Relaxed structures from a DFT study of SiN adsorbed on Si-terminated TaSi2(10-12)

They can include metastable forms and reference structures, such as a clean host or a free molecule. Learned potentials proposed many of the starting structures, and made any amorphous part.

A slab (NSi61Ta27), relaxed in rev-vdW-DF2 with the first 45 atoms held:
89
Lattice="14.3049 0 0 -4.6427 10.6756 0 0 0 22.5" pbc="T T F"
Si 10.787 1.638 6
Si 6.519 2.264 6.038
Si -0.298 5.197 6
Si 9.74 5.822 6.038
Si 2.923 8.755 6
Si -1.344 9.381 6.038
Si 13.721 0.529 6.488
Si 2.636 4.087 6.488
Si 5.857 7.646 6.488
Ta 8.317 0.564 6.88
Si 4.068 1.101 6.86
Ta 11.538 4.123 6.88
Si 7.289 4.66 6.86
Ta 0.454 7.681 6.88
Si 10.509 8.218 6.86
Ta 0.257 3.004 7.31
Ta 3.478 6.563 7.31
Ta 6.698 10.121 7.31
Ta 1.67 0.107 7.74
Ta 4.891 3.665 7.74
Ta 8.112 7.224 7.74
Si 9.069 3.049 7.759
Si -2.015 6.607 7.759
Si 1.205 10.166 7.759
Si 12.182 1.921 8.132
Si 1.098 5.48 8.132
Si 4.319 9.038 8.132
Si 6.761 2.045 8.581
Si 2.493 2.671 8.62
Si 9.981 5.604 8.581
Si 5.714 6.229 8.62
Si -1.103 9.162 8.581
Si 8.935 9.788 8.62
Si 9.695 0.936 9.069
Si -1.389 4.494 9.069
Si 1.831 8.053 9.069
Si 0.042 1.508 9.442
Si 3.263 5.067 9.442
Si 6.483 8.625 9.442
Ta 4.291 0.971 9.461
Ta 7.512 4.53 9.461
Ta 10.733 8.088 9.461
Ta 10.536 3.411 9.891
Ta -0.548 6.97 9.891
Ta 2.672 10.528 9.891
Ta 11.95 0.518 10.335
Si 5.066 3.449 10.312
Ta 0.863 4.062 10.321
Si 8.26 7 10.317
Ta 4.084 7.632 10.297
Si -2.807 10.552 10.321
Si 8.177 2.329 10.706
Si 11.402 5.886 10.695
Si 0.33 9.433 10.683
Si 2.756 2.475 11.169
Si 12.778 3.083 11.179
Si 1.68 6.644 11.187
Si 9.178 9.566 11.17
Si 4.919 10.204 11.176
Si 5.921 6.019 11.261
Si 5.641 1.365 11.742
Si 8.86 4.92 11.722
Si -2.213 8.458 11.694
Ta 0.33 1.403 12.024
Ta 3.498 4.978 12.018
Ta 6.713 8.521 12.025
Si 10.389 1.944 12.184
Si -0.702 5.485 12.218
Si 2.536 9.046 12.205
Ta 3.305 0.249 12.395
Ta 6.541 3.793 12.405
Ta 9.77 7.345 12.39
Ta 11.134 4.468 12.824
Ta 0.041 8.049 12.845
Ta 7.909 0.919 12.852
Si 4.332 7.404 12.932
Si 12.345 0.178 13.035
Si 1.161 3.843 12.96
Si 4.096 2.712 13.233
Si 7.355 6.224 13.254
Si 9.926 9.725 13.504
N 1.512 0.355 13.614
Si 12.671 2.571 13.585
Si 8.866 3.313 13.618
Si 1.68 6.216 13.602
Si -2.217 6.865 13.628
Si 4.94 9.795 13.574
Si 1.01 10.42 13.623
Si 1.976 1.868 14.476

A slab (NSi61Ta27), relaxed in rev-vdW-DF2 with the first 45 atoms held:
89
Lattice="14.3049 0 0 -4.6427 10.6756 0 0 0 22.5" pbc="T T F"
Si 10.787 1.638 6
Si 6.519 2.264 6.038
Si -0.298 5.197 6
Si 9.74 5.822 6.038
Si 2.923 8.755 6
Si -1.344 9.381 6.038
Si 13.721 0.529 6.488
Si 2.636 4.087 6.488
Si 5.857 7.646 6.488
Ta 8.317 0.564 6.88
Si 4.068 1.101 6.86
Ta 11.538 4.123 6.88
Si 7.289 4.66 6.86
Ta 0.454 7.681 6.88
Si 10.509 8.218 6.86
Ta 0.257 3.004 7.31
Ta 3.478 6.563 7.31
Ta 6.698 10.121 7.31
Ta 1.67 0.107 7.74
Ta 4.891 3.665 7.74
Ta 8.112 7.224 7.74
Si 9.069 3.049 7.759
Si -2.015 6.607 7.759
Si 1.205 10.166 7.759
Si 12.182 1.921 8.132
Si 1.098 5.48 8.132
Si 4.319 9.038 8.132
Si 6.761 2.045 8.581
Si 2.493 2.671 8.62
Si 9.981 5.604 8.581
Si 5.714 6.229 8.62
Si -1.103 9.162 8.581
Si 8.935 9.788 8.62
Si 9.695 0.936 9.069
Si -1.389 4.494 9.069
Si 1.831 8.053 9.069
Si 0.042 1.508 9.442
Si 3.263 5.067 9.442
Si 6.483 8.625 9.442
Ta 4.291 0.971 9.461
Ta 7.512 4.53 9.461
Ta 10.733 8.088 9.461
Ta 10.536 3.411 9.891
Ta -0.548 6.97 9.891
Ta 2.672 10.528 9.891
Ta 11.938 0.514 10.313
Si 5.056 3.439 10.312
Ta 0.863 4.059 10.323
Si 8.27 6.994 10.322
Ta 4.086 7.632 10.293
Si -2.796 10.554 10.33
Si 8.177 2.326 10.703
Si 11.406 5.886 10.714
Si 0.314 9.436 10.697
Si 2.766 2.481 11.197
Si 12.783 3.083 11.225
Si 5.935 6.02 11.246
Si 1.685 6.633 11.169
Si 9.16 9.557 11.154
Si 4.912 10.193 11.166
Si 5.617 1.356 11.736
Si 8.882 4.915 11.729
Si -2.234 8.484 11.735
Ta 0.283 1.389 11.951
Ta 3.535 4.993 12.015
Ta 6.713 8.519 12.03
Si 10.354 1.925 12.148
Si -0.665 5.469 12.236
Si 2.522 9.055 12.206
Ta 6.542 3.79 12.392
Ta 9.769 7.346 12.408
Ta 3.239 0.284 12.479
Ta 7.898 0.915 12.842
Ta 11.159 4.444 12.846
Ta 0.039 8.054 12.846
Si 4.326 7.433 12.922
Si 12.28 0.216 12.988
Si 1.286 3.887 12.98
Si 7.36 6.22 13.242
Si 4.154 2.716 13.276
Si 9.933 9.76 13.473
Si 8.881 3.301 13.63
Si 1.799 6.332 13.584
Si -2.19 6.823 13.636
Si 4.959 9.829 13.571
Si 0.975 10.444 13.635
N 1.391 0.514 13.671
Si 12.785 2.503 13.719
Si 0.849 2.057 14.555

A slab (NSi61Ta27), relaxed in rev-vdW-DF2 with the first 45 atoms held:
89
Lattice="14.3049 0 0 -4.6427 10.6756 0 0 0 22.5" pbc="T T F"
Si 10.787 1.638 6
Si 6.519 2.264 6.038
Si -0.298 5.197 6
Si 9.74 5.822 6.038
Si 2.923 8.755 6
Si -1.344 9.381 6.038
Si 13.721 0.529 6.488
Si 2.636 4.087 6.488
Si 5.857 7.646 6.488
Ta 8.317 0.564 6.88
Si 4.068 1.101 6.86
Ta 11.538 4.123 6.88
Si 7.289 4.66 6.86
Ta 0.454 7.681 6.88
Si 10.509 8.218 6.86
Ta 0.257 3.004 7.31
Ta 3.478 6.563 7.31
Ta 6.698 10.121 7.31
Ta 1.67 0.107 7.74
Ta 4.891 3.665 7.74
Ta 8.112 7.224 7.74
Si 9.069 3.049 7.759
Si -2.015 6.607 7.759
Si 1.205 10.166 7.759
Si 12.182 1.921 8.132
Si 1.098 5.48 8.132
Si 4.319 9.038 8.132
Si 6.761 2.045 8.581
Si 2.493 2.671 8.62
Si 9.981 5.604 8.581
Si 5.714 6.229 8.62
Si -1.103 9.162 8.581
Si 8.935 9.788 8.62
Si 9.695 0.936 9.069
Si -1.389 4.494 9.069
Si 1.831 8.053 9.069
Si 0.042 1.508 9.442
Si 3.263 5.067 9.442
Si 6.483 8.625 9.442
Ta 4.291 0.971 9.461
Ta 7.512 4.53 9.461
Ta 10.733 8.088 9.461
Ta 10.536 3.411 9.891
Ta -0.548 6.97 9.891
Ta 2.672 10.528 9.891
Ta 11.947 0.501 10.31
Si 5.049 3.435 10.315
Ta 0.866 4.077 10.304
Si 8.281 7.012 10.32
Ta 4.079 7.631 10.294
Si -2.811 10.559 10.317
Si 8.179 2.323 10.703
Si 11.408 5.864 10.694
Si 0.316 9.438 10.695
Si 12.766 3.068 11.174
Si 5.905 6.018 11.239
Si 1.696 6.645 11.166
Si 9.179 9.581 11.191
Si 4.894 10.197 11.201
Si 2.704 2.458 11.26
Si 5.665 1.353 11.72
Si -2.209 8.461 11.71
Si 8.845 4.95 11.761
Ta 0.282 1.411 12.037
Ta 3.503 4.974 12.037
Ta 6.71 8.519 11.95
Si 10.376 1.941 12.226
Si -0.679 5.499 12.204
Si 2.504 9.039 12.167
Ta 3.341 0.226 12.398
Ta 6.539 3.777 12.397
Ta 9.755 7.394 12.421
Ta 11.124 4.494 12.849
Ta 0.036 8.036 12.843
Ta 7.94 0.898 12.851
Si 1.13 3.874 12.934
Si 12.267 0.507 12.96
Si 4.306 7.497 12.954
Si 4.16 2.667 13.239
Si -3.672 9.832 13.203
Si 7.186 6.231 13.349
Si 13.008 2.937 13.607
Si 1.737 6.284 13.582
Si -2.223 6.877 13.626
Si 1.03 10.42 13.634
Si 8.877 3.298 13.653
Si 5.045 9.768 13.709
N 6.937 9.721 13.826
Si 8.059 8.29 14.303
